Relaxed structures from a DFT study of the aqueous oxidation of the Ge-H bond of Ge(SiH3)2F-H (a cluster model of SiGe) by H2O2; 3 further explicit waters

They can include metastable forms and fragments. Learned potentials proposed many of the starting structures.

The reactants' complex (1 F, 1 Ge, 15 H, 5 O and 2 Si atoms, singlet), relaxed in B3LYP-D4 in a continuum of water:
24
pbc="F F F"
F 0.153 3.24 1.125
Ge -0.377 1.602 0.42
Si -2.263 1.091 1.812
Si -0.773 2.222 -1.863
H 0.901 0.8 0.712
O -0.681 -1.191 -1.787
O -1.148 -0.77 -0.491
O 2.476 -1.585 0.942
O -0.094 -2.602 1.107
O 1.957 -0.771 -1.661
H -2.276 2.009 2.98
H -2.193 -0.31 2.294
H -3.517 1.277 1.038
H -0.862 3.704 -1.918
H 0.334 1.777 -2.746
H -2.054 1.645 -2.339
H -0.808 -1.492 0.12
H 0.302 -1.002 -1.752
H 2.567 -0.829 1.545
H 3.248 -2.146 1.119
H 0.854 -2.332 1.093
H -0.11 -3.491 0.719
H 2.213 -1.024 -0.744
H 2.153 0.176 -1.725

The products' complex (1 F, 1 Ge, 15 H, 5 O and 2 Si atoms, singlet), relaxed in B3LYP-D4 in a continuum of water:
24
pbc="F F F"
F -0.995 -0.463 -1.286
Ge 0.832 -0.305 -1.161
Si 1.535 -2.607 -1.082
Si 1.364 1.358 -2.813
H 0.869 -0.083 1.208
O 0.461 -1.061 2.529
O 1.051 0.516 0.43
O -0.441 2.775 0.827
O -2.196 -0.49 2.743
O -2.564 1.021 0.494
H 1.079 -3.275 -2.325
H 3.013 -2.649 -0.982
H 0.913 -3.234 0.11
H 0.945 0.858 -4.144
H 0.62 2.591 -2.458
H 2.826 1.605 -2.789
H 0.563 -1.993 2.286
H 0.168 2.01 0.673
H -1.907 1.745 0.629
H -0.311 3.352 0.059
H -0.517 -0.924 2.626
H -2.785 -1.257 2.684
H -2.386 0.046 1.929
H -2.138 0.463 -0.186

An intermediate (1 F, 1 Ge, 15 H, 5 O and 2 Si atoms, singlet), relaxed in B3LYP-D4 in a continuum of water:
24
pbc="F F F"
F 2.575 -0.279 -0.511
Ge 0.825 0.417 -0.673
Si 0.463 0.929 1.643
Si 1.17 2.184 -2.25
H 0.183 -0.862 -1.231
O -2.07 2.156 -0.283
O -1.603 1.026 -1.039
O 2.013 -2.714 0.624
O -0.666 -2.532 1.328
O -2.645 -1.051 0.155
H 1.394 0.104 2.453
H 0.772 2.364 1.875
H -0.931 0.658 2.058
H 0.616 1.8 -3.573
H 0.492 3.414 -1.773
H 2.624 2.452 -2.388
H -2.672 2.589 -0.914
H -2.066 0.239 -0.597
H 2.344 -1.874 0.24
H 2.556 -2.858 1.414
H 0.288 -2.556 1.07
H -0.663 -2.372 2.283
H -1.9 -1.581 0.541
H -3.1 -1.654 -0.453

An intermediate (1 F, 1 Ge, 15 H, 5 O and 2 Si atoms, singlet), relaxed in B3LYP-D4 in a continuum of water:
24
pbc="F F F"
F 1.86 -0.952 1.351
Ge 0.927 0.478 0.505
Si 0.887 -0.439 -1.707
Si 2.417 2.276 1.018
H -0.344 0.374 1.358
O -1.922 -1.549 -0.446
O -2.146 -2.049 0.884
O -0.425 2.376 -0.401
O -2.783 1.086 -0.749
O 0.236 -3.092 1.485
H -0.339 -0.055 -2.445
H 2.064 0.094 -2.444
H 1.007 -1.917 -1.642
H 3.708 1.741 1.523
H 1.82 3.16 2.051
H 2.67 3.068 -0.212
H -2.353 -2.216 -1.01
H -1.254 -2.449 1.107
H -0.151 2.75 -1.253
H -1.317 1.969 -0.562
H -3.429 1.29 -0.055
H -2.546 0.141 -0.608
H 0.521 -3.725 0.809
H 0.892 -2.358 1.442

An intermediate (1 F, 1 Ge, 15 H, 5 O and 2 Si atoms, singlet), relaxed in B3LYP-D4 in a continuum of water:
24
pbc="F F F"
F 2.332 -0.148 -0.315
Ge 0.36 0.535 -0.726
Si 0.323 1.068 1.607
Si 1.313 2.106 -2.252
H 0.106 -0.896 -1.236
O -2.011 2.148 -0.647
O -1.59 0.839 -1.11
O 1.737 -2.451 0.628
O -0.667 -2.686 1.222
O -2.493 -1.124 0.435
H 0.798 -0.09 2.408
H 1.247 2.207 1.853
H -1.027 1.448 2.097
H 0.268 2.946 -2.896
H 2.26 3.001 -1.535
H 2.063 1.391 -3.318
H -2.114 2.64 -1.48
H -2.943 -0.753 1.21
H 1.96 -3.113 -0.046
H 2.021 -1.562 0.247
H 0.349 -2.521 0.924
H -0.697 -2.663 2.195
H -1.364 -1.987 0.868
H -2.235 -0.338 -0.134
